Relaxed surfaces of AgSbSe (Pnma)

Miller indices refer to the conventional cell with roughly a = 12.9 Å, b = 4.4 Å, c = 6.4 Å. A slab's termination, or an adsorbate's site, needn't be the most stable one. Unless it was free, the lattice is the bulk crystal's, which may come from another functional.

A (100) slab with H added as an adsorbate (Ag8HSb8Se8), relaxed in RPBE with the first 16 atoms held:
25
Lattice="4.473 6.5354 0 -4.473 6.5354 0 0 0 25.4761" pbc="T T F"
Se 1.118 2.033 5.993
Se 1.118 8.568 5.993
Ag -1.118 3.332 6.444
Ag -1.118 9.867 6.444
Sb -1.118 5.655 8.02
Sb 3.355 5.655 8.02
Sb -3.355 7.568 8.389
Sb 1.118 7.568 8.389
Se -1.118 4.551 10.384
Se -1.118 11.086 10.384
Ag 1.118 3.018 10.485
Ag 1.118 9.554 10.485
Ag -1.118 6.286 12.491
Ag 3.355 6.286 12.491
Se -3.355 7.818 12.592
Se 1.118 7.818 12.592
Sb -1.033 10.792 14.478
Sb -1.228 4.177 14.662
Sb 1.182 2.483 14.902
Sb 1.049 8.842 14.999
Ag -2.232 7.028 16.375
Ag 0.824 6.559 16.561
H 4.167 6.304 16.732
Se 3.175 5.223 17.007
Se -1.134 4.892 17.214

A (100) slab with H added as an adsorbate (Ag8HSb8Se8), relaxed in RPBE with the first 16 atoms held:
25
Lattice="4.473 6.5354 0 -4.473 6.5354 0 0 0 25.4761" pbc="T T F"
Se 1.118 2.033 5.993
Se 1.118 8.568 5.993
Ag -1.118 3.332 6.444
Ag -1.118 9.867 6.444
Sb -1.118 5.655 8.02
Sb 3.355 5.655 8.02
Sb -3.355 7.568 8.389
Sb 1.118 7.568 8.389
Se -1.118 4.551 10.384
Se -1.118 11.086 10.384
Ag 1.118 3.018 10.485
Ag 1.118 9.554 10.485
Ag -1.118 6.286 12.491
Ag 3.355 6.286 12.491
Se -3.355 7.818 12.592
Se 1.118 7.818 12.592
Sb 1.124 2.777 14.702
Sb -1.473 4.4 14.7
Sb -0.754 10.937 14.698
Sb 1.121 8.743 15.037
H -3.339 7.941 15.918
Ag 1.129 6.453 16.633
Ag -3.34 6.222 16.758
Se -1.04 5.092 17.184
Se 3.302 5.097 17.182

A (100) slab with H added as an adsorbate (Ag8HSb8Se8), relaxed in RPBE with the first 16 atoms held:
25
Lattice="4.473 6.5354 0 -4.473 6.5354 0 0 0 25.4761" pbc="T T F"
Se 1.118 2.033 5.993
Se 1.118 8.568 5.993
Ag -1.118 3.332 6.444
Ag -1.118 9.867 6.444
Sb -1.118 5.655 8.02
Sb 3.355 5.655 8.02
Sb -3.355 7.568 8.389
Sb 1.118 7.568 8.389
Se -1.118 4.551 10.384
Se -1.118 11.086 10.384
Ag 1.118 3.018 10.485
Ag 1.118 9.554 10.485
Ag -1.118 6.286 12.491
Ag 3.355 6.286 12.491
Se -3.355 7.818 12.592
Se 1.118 7.818 12.592
Sb -1.078 10.775 14.635
H -2.121 3.279 14.845
Sb -0.564 4.656 14.853
Sb 1.225 2.318 15.007
Sb 0.92 8.648 15.027
Ag 1.185 6.329 16.573
Ag -3.221 6.522 16.631
Se 3.491 5.169 17.061
Se -1.119 5.108 17.342

A (100) slab with H added as an adsorbate (Ag8HSb8Se8), relaxed in RPBE with the first 16 atoms held:
25
Lattice="4.473 6.5354 0 -4.473 6.5354 0 0 0 25.4761" pbc="T T F"
Se 1.118 2.033 5.993
Se 1.118 8.568 5.993
Ag -1.118 3.332 6.444
Ag -1.118 9.867 6.444
Sb -1.118 5.655 8.02
Sb 3.355 5.655 8.02
Sb -3.355 7.568 8.389
Sb 1.118 7.568 8.389
Se -1.118 4.551 10.384
Se -1.118 11.086 10.384
Ag 1.118 3.018 10.485
Ag 1.118 9.554 10.485
Ag -1.118 6.286 12.491
Ag 3.355 6.286 12.491
Se -3.355 7.818 12.592
Se 1.118 7.818 12.592
Sb -1.376 10.817 14.539
Sb -1.241 4.312 14.603
H 3.51 7.578 14.821
Sb 0.909 9.047 14.895
Sb 0.515 1.99 15.045
Ag 1.103 6.743 16.452
Ag -3.424 6.204 16.805
Se 3.17 5.181 16.984
Se -1.054 5.292 17.01

A (100) slab with H added as an adsorbate (Ag8HSb8Se8), relaxed in RPBE with the first 16 atoms held:
25
Lattice="4.473 6.5354 0 -4.473 6.5354 0 0 0 25.4761" pbc="T T F"
Se 1.118 2.033 5.993
Se 1.118 8.568 5.993
Ag -1.118 3.332 6.444
Ag -1.118 9.867 6.444
Sb -1.118 5.655 8.02
Sb 3.355 5.655 8.02
Sb -3.355 7.568 8.389
Sb 1.118 7.568 8.389
Se -1.118 4.551 10.384
Se -1.118 11.086 10.384
Ag 1.118 3.018 10.485
Ag 1.118 9.554 10.485
Ag -1.118 6.286 12.491
Ag 3.355 6.286 12.491
Se -3.355 7.818 12.592
Se 1.118 7.818 12.592
Sb -1.055 4.316 14.621
Sb -1.179 10.849 14.621
Sb 1.12 8.98 14.926
Sb 1.119 2.525 15.411
Ag -3.354 6.533 16.523
Ag 1.124 6.713 16.512
H 1.12 3.384 16.968
Se -1.097 5.425 16.976
Se 3.34 5.416 16.978
